Relaxed point defects in Sc2Ge2O7 (Fd-3m)

Each is one defect in a periodic cell, named by the atoms that it adds and removes. Nearby atoms may have rearranged, and its site needn't be the most stable one. Unless it was free, the lattice is the bulk crystal's, which may come from another functional.

O in place of one Sc atom (Ge16O57Sc15, charge -1), loosely relaxed in r2SCAN:
88
Lattice="0 9.6072 0 -9.6072 0 0 0 0 9.6072" pbc="T T T"
Ge -2.428 2.47 0.015
Ge -7.137 7.179 0.015
Sc -4.92 4.687 0.111
O -0.497 9.104 0.283
O -1.288 3.736 0.768
O -5.873 8.321 0.768
O -0.794 6.114 1.14
O -3.494 8.813 1.141
O -5.562 1.121 1.232
O -3.701 3.222 1.181
O -8.486 4.044 1.231
O -6.385 5.907 1.181
O -3.625 5.982 1.163
O -8.344 1.262 1.315
O -1.76 1.454 1.394
O -8.152 7.845 1.396
O -1.038 8.569 1.517
O -6.065 3.542 1.619
Ge -2.449 0.102 2.392
Ge -4.848 2.372 2.412
Sc -0.016 2.359 2.375
Ge -7.235 4.759 2.412
Sc -2.398 4.834 2.408
Ge -9.507 7.159 2.393
Sc -4.772 7.208 2.409
Sc -7.245 9.589 2.37
O -3.67 1.182 3.272
O -8.426 5.936 3.271
O -1.232 6.484 3.511
O -3.123 8.377 3.511
O -6.047 1.592 3.605
O -8.015 3.56 3.605
O -4.026 3.591 3.588
O -1.222 3.622 3.613
O -6.017 5.581 3.589
O -5.984 8.384 3.613
O -1.238 0.751 3.656
O -8.856 8.368 3.657
O -3.612 5.997 3.972
O -8.44 1.168 4.075
Ge -7.225 2.382 4.809
Sc -2.427 2.4 4.786
Ge -4.812 4.796 4.782
Sc -7.209 7.181 4.786
Ge -2.396 7.211 4.796
Sc -0.018 4.775 4.853
Sc -4.833 9.589 4.854
Ge -0.031 9.577 4.852
O -6.012 3.595 5.593
O -1.225 8.383 5.726
O -1.635 5.915 5.876
O -3.692 7.972 5.876
O -6.38 1.192 6.004
O -0.798 1.191 6.041
O -8.415 3.227 6.004
O -3.623 3.988 5.989
O -5.62 5.985 5.989
O -8.417 8.81 6.041
O -3.58 1.197 6.052
O -8.411 6.028 6.052
O -1.2 3.595 6.387
O -6.012 8.408 6.388
Ge -7.198 0.003 7.225
Ge -9.605 2.409 7.224
Sc -4.82 2.424 7.2
Sc -7.183 4.788 7.2
Ge -2.397 4.793 7.156
Ge -4.814 7.21 7.157
Sc -2.311 0.202 7.335
Sc -9.407 7.297 7.335
O -8.32 1.288 7.911
O -3.538 6.069 7.884
O -1.305 1.745 8.347
O -1.193 5.643 8.346
O -7.863 8.303 8.347
O -3.965 8.415 8.347
O -5.987 0.761 8.422
O -8.847 3.621 8.422
O -6.05 3.557 8.412
O -3.248 3.662 8.402
O -5.945 6.359 8.402
O -1.155 8.453 8.684
O -3.6 1.224 8.831
O -8.384 6.007 8.831
Sc -2.546 7.061 9.444
Sc -7.337 2.273 9.543
Ge -0.016 4.842 9.6
Ge -4.765 9.592 9.6

O in place of one Sc atom (Ge16O57Sc15, charge -3), loosely relaxed in r2SCAN:
88
Lattice="0 9.6072 0 -9.6072 0 0 0 0 9.6072" pbc="T T T"
Sc -2.319 7.288 0.058
O -1.213 3.584 0.763
O -6.022 8.393 0.763
O -8.669 0.927 0.907
O -5.527 1.174 1.171
O -3.631 3.221 1.171
O -8.434 4.085 1.174
O -6.383 5.976 1.171
O -3.611 5.997 1.183
O -0.824 5.985 1.182
O -3.622 8.784 1.181
O -1.785 1.287 1.285
O -8.317 7.821 1.289
O -5.979 3.628 1.617
O -1.308 8.298 1.699
O -7.829 1.784 1.793
Sc -0.161 2.293 2.282
Sc -7.313 9.452 2.286
Ge -4.82 2.384 2.381
Ge -7.223 4.788 2.381
Sc -2.425 4.794 2.381
Sc -4.818 7.182 2.378
Ge -0.023 7.18 2.388
Ge -2.426 9.583 2.388
O -3.63 1.174 3.221
O -8.432 5.977 3.225
O -1.209 0.767 3.581
O -5.975 1.622 3.629
O -7.982 3.632 3.631
O -4.009 3.592 3.585
O -1.216 3.565 3.562
O -6.015 5.598 3.585
O -1.221 6.361 3.596
O -8.841 8.397 3.583
O -6.042 8.391 3.562
O -3.246 8.386 3.597
O -3.621 5.985 3.984
O -8.43 1.175 4.092
Sc -4.829 0.009 4.773
Ge -7.222 2.384 4.787
Sc -2.421 2.383 4.793
Sc -9.594 4.776 4.773
Ge -4.82 4.786 4.785
Sc -7.226 7.186 4.792
Ge -2.417 7.19 4.801
Ge -0.018 9.589 4.799
O -6.015 3.59 5.598
O -1.215 8.393 5.551
O -6.38 1.174 5.976
O -3.609 1.186 5.993
O -0.824 1.182 5.985
O -8.432 3.227 5.976
O -3.619 3.986 5.98
O -8.42 5.997 5.994
O -5.621 5.986 5.981
O -1.641 5.977 5.975
O -3.633 7.965 5.974
O -8.426 8.782 5.986
O -1.22 3.597 6.358
O -6.011 8.385 6.359
Sc -4.82 2.377 7.18
Ge -0.023 2.389 7.181
Sc -7.231 4.788 7.185
Ge -2.417 4.8 7.187
Ge -4.807 7.189 7.187
Ge -7.219 9.583 7.18
Sc -2.32 0.057 7.284
Sc -9.55 7.286 7.284
O -8.313 1.294 7.817
O -3.638 5.969 7.959
O -1.306 1.698 8.298
O -7.91 8.302 8.3
O -1.29 8.317 8.316
O -6.018 0.765 8.391
O -8.841 3.589 8.393
O -6.041 3.565 8.388
O -3.246 3.595 8.383
O -1.219 5.554 8.392
O -6.013 6.361 8.382
O -4.053 8.388 8.392
O -3.62 1.179 8.781
O -8.428 5.988 8.78
Sc -7.309 2.293 9.463
Ge -2.427 2.388 9.579
Sc -4.828 4.778 9.606
Ge -0.021 4.8 9.586
Ge -7.22 7.18 9.581
Ge -4.807 9.586 9.585

O in place of one Sc atom (Ge16O57Sc15, charge -5), loosely relaxed in r2SCAN:
88
Lattice="0 9.6072 0 -9.6072 0 0 0 0 9.6072" pbc="T T T"
Ge -4.783 0.012 0.023
Ge -2.373 2.425 0.042
Ge -9.596 4.825 0.021
Ge -7.183 7.233 0.046
O -1.194 3.657 0.846
O -5.948 8.412 0.848
O -5.551 1.211 1.212
O -3.611 3.247 1.218
O -8.399 4.051 1.21
O -6.363 5.991 1.217
O -3.552 6.06 1.176
O -0.747 6.055 1.198
O -3.554 8.864 1.205
O -8.295 1.309 1.323
O -1.695 1.36 1.372
O -8.245 7.907 1.381
O -5.997 3.61 1.641
O -1.234 8.373 1.83
Ge -2.371 0.032 2.44
Sc -0.042 2.348 2.354
Ge -4.805 2.41 2.422
Ge -7.2 4.798 2.421
Sc -2.387 4.85 2.39
Ge -9.581 7.228 2.439
Sc -4.747 7.243 2.387
Sc -7.274 9.558 2.367
O -3.612 1.205 3.26
O -8.415 5.979 3.258
O -6 1.622 3.614
O -7.986 3.586 3.601
O -4.008 3.607 3.619
O -1.211 3.61 3.62
O -6.019 5.597 3.631
O -1.197 6.387 3.604
O -5.998 8.397 3.625
O -3.22 8.416 3.602
O -1.192 0.835 3.67
O -8.775 8.401 3.677
O -3.622 5.999 3.964
O -8.394 1.188 4.066
Ge -9.597 0.006 4.841
Ge -7.198 2.406 4.809
Ge -4.809 4.801 4.814
Ge -2.412 7.201 4.814
Sc -2.383 2.379 4.859
Sc -0.061 4.847 4.858
Sc -7.221 7.203 4.854
Sc -4.774 9.562 4.862
O -1.205 8.411 5.506
O -6.008 3.604 5.61
O -1.71 5.832 5.843
O -3.771 7.91 5.852
O -6.363 1.194 5.997
O -8.408 3.242 5.996
O -3.618 3.952 6.009
O -5.652 5.992 6.012
O -3.552 1.164 6.069
O -0.745 1.185 6.069
O -8.445 6.052 6.069
O -8.429 8.858 6.08
O -1.193 3.592 6.398
O -6.018 8.412 6.405
Ge -7.184 0.027 7.244
Ge -9.579 2.425 7.241
Sc -4.747 2.38 7.246
Sc -7.229 4.845 7.233
Ge -2.41 4.803 7.212
Ge -4.804 7.2 7.214
Sc -0.024 7.464 7.48
Sc -2.148 9.572 7.47
O -2.023 7.571 7.586
O -8.243 1.364 7.921
O -3.771 5.837 7.921
O -5.947 0.833 8.419
O -1.233 1.818 8.384
O -5.997 3.61 8.412
O -3.22 3.59 8.428
O -8.772 3.661 8.416
O -1.196 5.49 8.418
O -6.015 6.392 8.432
O -7.795 8.382 8.398
O -4.104 8.409 8.425
O -3.551 1.188 8.877
O -8.423 6.061 8.877
O -0.758 8.863 8.874
Sc -7.263 2.34 9.571
Sc -4.769 4.849 9.576
Sc -2.145 7.465 9.585

O in place of one Sc atom (Ge16O57Sc15, charge -2, atomic moments summing to 0.9 μB), loosely relaxed in r2SCAN:
88
Lattice="0 9.6072 0 -9.6072 0 0 0 0 9.6072" pbc="T T T"
Ge -2.422 2.447 0.011
Ge -0.008 4.837 0.005
Ge -7.16 7.186 0.01
Ge -4.77 9.599 0.006
Sc -4.874 4.733 0.076
O -0.707 8.902 0.523
O -1.259 3.7 0.794
O -5.908 8.349 0.793
O -5.556 1.141 1.233
O -3.682 3.235 1.178
O -8.466 4.052 1.232
O -6.373 5.925 1.177
O -3.6 6.008 1.154
O -0.782 6.123 1.155
O -3.485 8.825 1.156
O -8.344 1.263 1.31
O -1.768 1.428 1.391
O -8.179 7.84 1.391
O -6.046 3.561 1.618
O -1.035 8.573 1.79
Ge -2.476 0.118 2.439
Ge -4.844 2.394 2.409
Sc -0.049 2.356 2.355
Ge -7.212 4.763 2.409
Sc -2.38 4.853 2.389
Ge -9.489 7.131 2.439
Sc -4.754 7.227 2.39
Sc -7.251 9.558 2.353
O -3.678 1.208 3.283
O -8.399 5.929 3.282
O -1.215 6.435 3.539
O -3.171 8.392 3.539
O -6.031 1.615 3.616
O -7.993 3.576 3.616
O -4.019 3.609 3.588
O -1.218 3.63 3.61
O -5.998 5.588 3.588
O -5.977 8.39 3.61
O -1.234 0.821 3.654
O -8.786 8.373 3.654
O -3.601 6.006 3.98
O -8.426 1.181 4.057
Ge -7.218 2.389 4.813
Sc -2.414 2.425 4.808
Ge -4.805 4.802 4.789
Sc -0.002 4.773 4.849
Sc -7.182 7.193 4.807
Ge -2.393 7.214 4.796
Sc -4.834 9.606 4.849
Ge -0.007 9.6 4.819
O -1.202 8.406 5.528
O -6.005 3.602 5.605
O -1.618 5.953 5.927
O -3.654 7.989 5.927
O -6.383 1.191 6.006
O -3.601 1.219 6.023
O -0.786 1.191 6.04
O -8.416 3.224 6.006
O -3.61 4.003 5.985
O -8.389 6.007 6.023
O -5.604 5.997 5.985
O -8.416 8.822 6.039
O -1.199 3.595 6.386
O -6.012 8.408 6.387
Ge -7.208 0.002 7.229
Ge -9.605 2.399 7.229
Sc -4.812 2.406 7.224
Sc -7.201 4.795 7.223
Ge -2.395 4.798 7.169
Ge -4.809 7.212 7.169
Sc -2.298 0.15 7.295
Sc -9.458 7.31 7.294
O -8.311 1.297 7.917
O -3.573 6.034 7.918
O -1.368 8.24 8.132
O -5.991 0.773 8.426
O -1.285 1.728 8.363
O -8.834 3.616 8.426
O -6.037 3.571 8.416
O -3.24 3.636 8.394
O -1.207 5.564 8.386
O -5.971 6.367 8.393
O -7.88 8.323 8.362
O -4.044 8.401 8.387
O -3.605 1.217 8.824
O -8.391 6.003 8.823
Sc -2.464 7.143 9.367
Sc -7.33 2.278 9.541

O in place of one Sc atom (Ge16O57Sc15, charge -4, atomic moments summing to 0.9 μB), loosely relaxed in r2SCAN:
88
Lattice="0 9.6072 0 -9.6072 0 0 0 0 9.6072" pbc="T T T"
Ge -4.79 0.009 0.021
Ge -2.382 2.424 0.041
Ge -9.599 4.818 0.02
Ge -7.182 7.224 0.044
Sc -2.207 7.402 0.071
O -1.195 3.645 0.841
O -5.961 8.411 0.842
O -5.554 1.207 1.213
O -3.612 3.246 1.22
O -8.403 4.051 1.212
O -6.362 5.992 1.22
O -0.756 6.046 1.202
O -3.554 6.056 1.186
O -3.563 8.853 1.206
O -8.306 1.301 1.313
O -1.697 1.339 1.352
O -8.267 7.909 1.356
O -5.997 3.609 1.641
O -1.257 8.35 1.816
Sc -0.044 2.342 2.349
Ge -2.382 0.03 2.438
Ge -4.808 2.408 2.42
Ge -7.201 4.796 2.42
Sc -2.39 4.831 2.404
Ge -9.58 7.221 2.438
Sc -4.768 7.234 2.401
Sc -7.275 9.559 2.357
O -3.612 1.207 3.259
O -8.407 5.986 3.258
O -5.999 1.624 3.618
O -7.985 3.596 3.61
O -4.007 3.609 3.62
O -1.21 3.609 3.623
O -6.011 5.6 3.628
O -1.193 6.382 3.614
O -6 8.398 3.625
O -3.226 8.417 3.612
O -1.194 0.828 3.657
O -8.78 8.405 3.661
O -3.614 6.001 3.982
O -8.399 1.194 4.064
Ge -9.598 0.006 4.831
Ge -7.2 2.406 4.808
Sc -2.388 2.388 4.844
Ge -4.803 4.805 4.818
Sc -7.212 7.204 4.84
Ge -2.406 7.205 4.813
Sc -0.054 4.841 4.854
Sc -4.775 9.564 4.855
O -1.2 8.415 5.507
O -6.004 3.608 5.613
O -1.678 5.894 5.905
O -3.711 7.935 5.91
O -6.363 1.202 6.002
O -8.404 3.242 6.001
O -3.612 3.968 6.012
O -5.637 5.997 6.014
O -3.555 1.173 6.067
O -0.756 1.189 6.059
O -8.435 6.051 6.069
O -8.424 8.85 6.068
O -1.191 3.601 6.394
O -6.008 8.415 6.397
Ge -7.184 0.027 7.235
Ge -9.58 2.424 7.235
Sc -4.769 2.392 7.239
Sc -7.216 4.826 7.231
Ge -2.405 4.801 7.216
Ge -4.806 7.205 7.217
Sc -2.207 0.057 7.411
Sc -9.54 7.403 7.42
O -1.922 7.679 7.693
O -8.266 1.342 7.922
O -3.712 5.896 7.944
O -5.961 0.826 8.422
O -1.256 1.801 8.362
O -8.78 3.647 8.42
O -5.997 3.609 8.414
O -3.224 3.599 8.429
O -1.196 5.493 8.425
O -6.006 6.384 8.431
O -7.806 8.354 8.369
O -4.108 8.411 8.428
O -0.809 8.805 8.819
O -3.56 1.19 8.866
O -8.42 6.05 8.867
Sc -7.268 2.336 9.571
Sc -4.772 4.843 9.578

O in place of one Ge atom (Ge15O57Sc16, charge +2, atomic moments summing to 1.8 μB), loosely relaxed in r2SCAN:
88
Lattice="0 9.6072 0 -9.6072 0 0 0 0 9.6072" pbc="T T T"
Sc -7.205 2.382 0.009
Ge -2.387 2.389 0.009
Ge -0.027 4.801 0.018
Sc -2.37 7.222 0.048
Ge -4.798 9.599 0.024
O -1.202 3.59 0.788
O -6.014 8.411 0.779
O -3.605 6.002 1.139
O -8.409 1.196 1.191
O -5.612 1.206 1.216
O -1.607 1.198 1.209
O -3.613 3.192 1.191
O -8.409 3.991 1.198
O -6.411 6.005 1.201
O -0.799 6.005 1.202
O -8.408 8.011 1.199
O -3.613 8.818 1.226
O -5.979 3.631 1.646
O -1.218 8.395 1.608
Sc -7.19 9.591 2.346
Ge -2.4 -0.001 2.403
Ge -4.807 2.415 2.409
Sc -0.044 2.376 2.377
Ge -7.229 4.782 2.382
Sc -2.413 4.793 2.417
Sc -4.789 7.197 2.399
Ge -0.009 7.21 2.385
O -3.619 1.195 3.205
O -8.403 6.016 3.176
O -1.21 0.776 3.602
O -5.974 1.669 3.645
O -7.975 3.638 3.641
O -3.79 3.573 3.592
O -1.15 3.593 3.603
O -6.075 5.733 3.585
O -1.179 6.413 3.619
O -8.841 8.394 3.61
O -6.021 8.435 3.59
O -3.196 8.403 3.62
O -3.547 6.045 3.777
O -8.421 1.187 3.976
Sc -4.801 0.002 4.799
Ge -0.02 0.005 4.798
Ge -7.264 2.356 4.761
Sc -2.401 2.42 4.822
Sc -9.603 4.789 4.808
Ge -2.396 7.197 4.817
Sc -7.34 7.311 4.764
O -5.339 4.916 5.135
O -6.065 3.837 5.643
O -1.202 8.393 5.624
O -3.589 1.132 6.024
O -0.78 1.196 6.011
O -6.385 1.288 6.028
O -8.351 3.18 6.031
O -8.443 6.024 6.021
O -5.761 5.964 5.971
O -1.66 5.96 5.968
O -3.64 7.938 5.974
O -8.386 8.856 5.977
O -3.556 3.763 6.081
O -1.151 3.619 6.417
O -6.009 8.379 6.407
Ge -7.2 0.008 7.204
Sc -2.346 0.003 7.193
Ge -9.597 2.386 7.211
Ge -2.392 4.804 7.201
Sc -0.017 7.209 7.224
Sc -4.75 2.297 7.322
Sc -7.361 4.805 7.346
Ge -4.768 7.253 7.256
O -3.67 5.938 7.931
O -8.389 1.207 8.015
O -5.986 0.763 8.407
O -1.203 1.598 8.401
O -8.837 3.614 8.409
O -6.022 3.581 8.4
O -3.186 3.587 8.398
O -1.217 5.612 8.403
O -6.028 6.42 8.366
O -8.009 8.399 8.386
O -3.973 8.405 8.43
O -1.192 8.406 8.419
O -3.614 1.208 8.841
O -8.417 5.998 8.843
Sc -4.81 4.812 9.584
Ge -7.212 7.22 9.603
Sc -9.589 9.605 9.591

O in place of one Ge atom (Ge15O57Sc16, charge +4, atomic moments summing to 3.5 μB), loosely relaxed in r2SCAN:
88
Lattice="0 9.6072 0 -9.6072 0 0 0 0 9.6072" pbc="T T T"
Ge -2.378 2.362 -0.001
Ge -9.594 4.783 0.01
Sc -2.371 7.178 0.006
Sc -9.605 9.556 0.007
Sc -4.85 4.821 0.061
O -5.998 8.399 0.739
O -1.21 3.595 0.777
O -8.43 1.177 1.176
O -5.653 1.229 1.172
O -1.601 1.192 1.214
O -3.609 3.185 1.164
O -8.4 3.949 1.198
O -6.415 6.029 1.219
O -3.586 6.018 1.236
O -0.772 5.966 1.218
O -8.411 7.994 1.197
O -3.642 8.859 1.226
O -1.224 8.381 1.594
O -5.907 3.724 1.716
Sc -2.301 4.742 2.316
Sc -4.812 7.366 2.266
Sc -7.23 0.014 2.37
Sc -0.052 2.331 2.369
Ge -4.85 2.384 2.372
Ge -7.257 4.783 2.35
Ge -0.019 7.203 2.386
Ge -2.391 9.589 2.394
O -3.627 1.198 3.171
O -8.389 6.025 3.19
O -1.229 0.773 3.611
O -5.994 1.65 3.612
O -3.74 3.434 3.56
O -1.112 3.585 3.601
O -1.316 6.388 3.575
O -8.868 8.394 3.611
O -3.209 8.375 3.601
O -6.033 8.465 3.574
O -7.904 3.709 3.685
O -5.966 5.834 3.651
O -8.434 1.224 3.954
O -3.755 5.933 4.068
O -5.004 5.35 4.602
Ge -0.008 0.02 4.798
Sc -2.311 2.346 4.846
Ge -7.236 2.384 4.756
Sc -9.555 4.824 4.761
Sc -7.339 7.365 4.798
Sc -4.789 9.592 4.805
Ge -2.36 7.258 4.852
O -1.181 8.421 5.626
O -6.048 3.438 5.864
O -5.549 5.934 5.872
O -6.433 1.204 5.983
O -3.589 1.151 6.015
O -0.782 1.211 6
O -8.444 3.188 5.994
O -8.374 6.017 6.02
O -1.614 6.002 5.996
O -3.62 7.981 5.987
O -8.384 8.857 5.97
O -3.506 3.788 6.106
O -1.211 3.606 6.422
O -6.007 8.377 6.395
Sc -2.379 0 7.226
Ge 0 2.364 7.225
Ge -2.372 4.87 7.236
Sc -9.595 7.187 7.233
Ge -4.756 7.258 7.245
Ge -7.21 9.589 7.214
Sc -4.763 2.345 7.293
Sc -7.285 4.745 7.303
O -8.392 1.194 8.001
O -3.609 6.004 7.993
O -6.032 6.387 8.293
O -5.996 0.773 8.378
O -1.205 1.583 8.4
O -8.829 3.595 8.393
O -3.178 3.606 8.398
O -1.181 5.612 8.425
O -8.012 8.384 8.383
O -3.983 8.421 8.426
O -1.196 8.383 8.411
O -6.005 3.585 8.496
O -3.607 1.213 8.825
O -8.388 5.967 8.835
Sc -7.244 2.323 9.54
Ge -4.808 0.021 9.598
Ge -7.221 7.205 9.588

O in place of one Ge atom (Ge15O57Sc16, charge -2), loosely relaxed in r2SCAN:
88
Lattice="0 9.6072 0 -9.6072 0 0 0 0 9.6072" pbc="T T T"
Sc -0.064 0.002 0.016
Ge -9.589 4.799 0.021
Sc -2.437 7.184 0
Sc -4.905 4.848 0.059
O -1.214 3.577 0.773
O -6.035 8.432 0.819
O -3.67 3.18 1.04
O -6.466 5.976 1.15
O -3.602 8.789 1.141
O -8.433 1.19 1.183
O -5.618 1.227 1.194
O -1.652 1.186 1.192
O -8.39 4.002 1.249
O -3.617 5.996 1.238
O -0.778 6.001 1.197
O -8.412 7.996 1.209
O -1.204 8.393 1.574
O -5.941 3.673 1.7
Sc -9.55 2.437 2.403
Ge -4.771 2.393 2.395
Sc -2.458 4.653 2.375
Sc -4.911 7.209 2.39
Ge -0.012 7.194 2.405
Ge -2.432 9.542 2.384
Sc -7.258 9.605 2.424
Ge -7.143 4.863 2.475
O -3.698 1.013 3.172
O -8.447 5.994 3.21
O -3.682 3.411 3.439
O -5.994 5.881 3.521
O -3.202 8.22 3.51
O -1.242 0.766 3.59
O -5.97 1.689 3.643
O -1.104 3.586 3.584
O -1.192 6.416 3.616
O -8.851 8.461 3.556
O -6.039 8.496 3.615
O -7.915 3.671 3.664
O -8.409 1.254 3.997
O -3.4 5.755 4.119
Sc -2.433 2.37 4.674
Ge -9.603 0.02 4.795
Sc -4.904 0.054 4.84
Sc -0.016 4.826 4.8
Sc -7.111 7.09 4.805
Ge -2.374 7.205 4.821
Ge -7.156 2.47 4.852
O -4.217 5.095 5.103
O -1.234 8.448 5.585
O -3.436 4.095 5.803
O -6.007 3.515 5.861
O -6.463 1.141 5.954
O -3.615 1.233 5.993
O -0.784 1.199 5.999
O -8.454 3.211 5.989
O -8.492 5.995 5.991
O -3.646 7.939 5.957
O -8.433 8.806 6.015
O -1.565 6.056 6.061
O -5.973 6.135 6.163
O -1.202 3.609 6.411
O -5.939 8.519 6.45
Sc -7.139 4.777 7.088
Sc -4.885 2.432 7.175
Ge -0.015 2.406 7.192
Ge -2.367 4.821 7.213
Sc -9.591 7.207 7.194
Ge -4.861 7.184 7.189
Ge -7.227 9.604 7.202
Sc -2.449 9.605 7.2
O -3.632 5.969 7.948
O -8.402 1.218 7.985
O -3.191 3.522 8.246
O -6.026 0.82 8.407
O -1.197 1.572 8.397
O -8.845 3.565 8.449
O -8.008 8.417 8.411
O -4.015 8.396 8.376
O -1.224 8.398 8.401
O -6.031 3.617 8.49
O -1.225 5.582 8.452
O -5.918 6.469 8.544
O -3.595 1.15 8.791
O -8.42 6.016 8.8
Ge -4.817 -0.001 9.596
Sc -7.243 2.395 9.576
Ge -2.422 2.383 9.551
Ge -7.229 7.214 9.602

O in place of one Ge atom (Ge15O57Sc16, charge -4), loosely relaxed in r2SCAN:
88
Lattice="0 9.6072 0 -9.6072 0 0 0 0 9.6072" pbc="T T T"
Ge -2.308 2.435 0.034
Ge -7.184 7.306 0.027
Sc -4.747 4.867 0.139
Sc -2.351 7.215 0.061
O -1.013 3.546 0.79
O -6.082 8.611 0.77
O -5.522 1.413 1.027
O -8.192 4.109 1.02
O -0.744 6.042 1.116
O -3.582 8.845 1.108
O -8.412 1.214 1.151
O -1.601 1.19 1.221
O -3.512 3.231 1.21
O -6.38 6.109 1.205
O -8.421 8.02 1.219
O -3.538 6.058 1.269
O -1.237 8.374 1.602
O -5.826 3.787 1.778
Sc -0.09 2.31 2.422
Ge -4.746 2.438 2.408
Ge -7.17 4.874 2.405
Ge -0.029 7.18 2.396
Sc -7.302 9.537 2.404
Ge -2.445 9.572 2.386
Sc -4.807 7.041 2.641
Sc -2.581 4.779 2.653
O -3.719 1.07 3.136
O -8.507 5.929 3.161
O -6.077 1.554 3.424
O -8.074 3.545 3.41
O -1.249 0.757 3.588
O -3.803 3.455 3.606
O -1.179 3.575 3.631
O -6.122 5.808 3.589
O -1.208 6.389 3.591
O -8.867 8.392 3.581
O -6.041 8.437 3.611
O -3.217 8.388 3.588
O -8.486 1.144 3.896
O -3.608 5.991 3.955
Ge -7.278 2.355 4.634
Sc -4.915 0.109 4.735
Sc -9.528 4.726 4.753
Ge -2.46 7.144 4.757
Ge -0.047 9.58 4.801
Sc -2.542 2.56 4.896
Sc -7.042 7.051 4.868
O -6.061 3.634 5.084
O -1.244 8.372 5.562
O -6.538 1.089 5.759
O -8.545 3.082 5.76
O -3.658 1.168 6.017
O -0.829 1.152 6.04
O -8.439 5.968 6.018
O -1.635 6.011 5.997
O -3.595 7.962 5.998
O -8.478 8.809 6.042
O -3.552 3.847 6.138
O -5.759 6.06 6.13
O -1.153 3.645 6.417
O -5.98 8.462 6.395
O -6.132 3.481 6.507
Ge -7.187 0.039 7.136
Ge -9.58 2.429 7.143
Sc -0.058 7.173 7.13
Sc -2.471 9.515 7.118
Ge -2.412 4.812 7.191
Ge -4.81 7.206 7.184
Sc -4.575 2.549 7.363
Sc -7.06 5.037 7.356
O -8.354 1.262 7.948
O -3.588 6.031 8.005
O -5.945 0.871 8.28
O -8.747 3.674 8.283
O -4.023 8.472 8.343
O -1.092 1.661 8.446
O -1.161 5.607 8.372
O -1.199 8.418 8.379
O -7.97 8.511 8.426
O -3.086 3.687 8.526
O -5.933 6.53 8.517
O -5.912 3.698 8.69
O -3.496 1.231 8.802
O -8.388 6.119 8.793
Sc -9.562 0.066 9.484
Sc -7.18 2.441 9.543
Ge -4.789 0.077 9.563
Ge -9.535 4.825 9.567

O in place of one Ge atom (Ge15O57Sc16, charge -6), loosely relaxed in r2SCAN:
88
Lattice="0 9.6072 0 -9.6072 0 0 0 0 9.6072" pbc="T T T"
Ge -0.047 4.786 0.04
Ge -4.845 9.469 0.036
Sc -0.079 9.471 0.147
O -1.227 3.497 0.738
O -6.219 8.466 0.859
O -3.671 3.082 1.02
O -3.729 5.876 1.045
O -1.616 1.098 1.142
O -5.582 1.192 1.141
O -6.527 5.934 1.101
O -8.555 7.912 1.12
O -8.405 1.157 1.2
O -8.468 4.004 1.273
O -3.663 8.736 1.332
O -0.844 5.898 1.356
O -6.025 3.594 1.549
O -1.251 8.344 1.673
Sc -2.526 4.578 2.165
Ge -2.414 -0.001 2.432
Ge -4.804 2.409 2.358
Ge -7.156 4.808 2.42
Ge -9.599 7.176 2.45
Sc -7.124 0.003 2.486
Sc -9.486 2.439 2.461
Sc -4.629 7.007 2.729
O -3.594 1.224 3.107
O -8.34 6.006 3.195
O -3.912 3.606 3.397
O -3.007 6.061 3.355
O -6.065 1.656 3.488
O -1.153 3.653 3.526
O -5.936 5.664 3.499
O -8.769 8.534 3.484
O -1.153 0.828 3.55
O -7.953 3.614 3.623
O -5.958 8.421 3.646
O -3.1 8.552 3.775
O -8.402 1.246 4.039
O -0.804 6.632 3.97
Sc -2.629 2.64 4.633
Ge -7.136 2.386 4.818
Sc -0.028 4.866 4.792
Sc -6.961 6.939 4.809
Ge -2.408 7.121 4.753
Ge -0.011 9.601 4.772
Sc -4.669 9.329 5.082
O -4.189 7.032 5.223
O -6.007 3.484 5.664
O -1.285 8.456 5.653
O -6.379 1.049 5.928
O -3.539 1.332 5.876
O -3.511 3.967 5.917
O -0.701 1.225 5.997
O -8.381 3.179 5.994
O -8.508 5.987 6.024
O -8.495 8.805 6.022
O -1.669 6.041 6.08
O -5.984 5.877 6.15
O -1.086 3.682 6.411
O -6.104 8.286 6.419
O -3.668 8.646 6.71
Sc -4.745 2.615 6.913
Sc -2.227 0.208 7.131
Sc -7.193 4.71 7.086
Ge -4.826 7.097 7.066
Ge -9.561 2.431 7.192
Ge -2.436 4.729 7.165
Sc -0.043 7.244 7.172
Ge -7.218 9.557 7.171
O -8.317 1.246 7.946
O -3.713 5.87 7.892
O -3.171 3.424 8.28
O -6.018 0.66 8.416
O -1.124 1.6 8.396
O -6.021 3.499 8.373
O -6.121 6.318 8.415
O -8.064 8.4 8.382
O -8.823 3.585 8.458
O -1.349 5.532 8.502
O -1.26 8.391 8.453
O -3.512 0.927 8.828
O -8.573 6.048 8.826
O -4.323 7.956 8.795
Sc -7.145 2.225 9.509
Ge -2.429 2.281 9.534
Sc -5.049 4.872 9.559
Ge -7.271 7.188 9.582
Sc -2.613 7.161 9.555
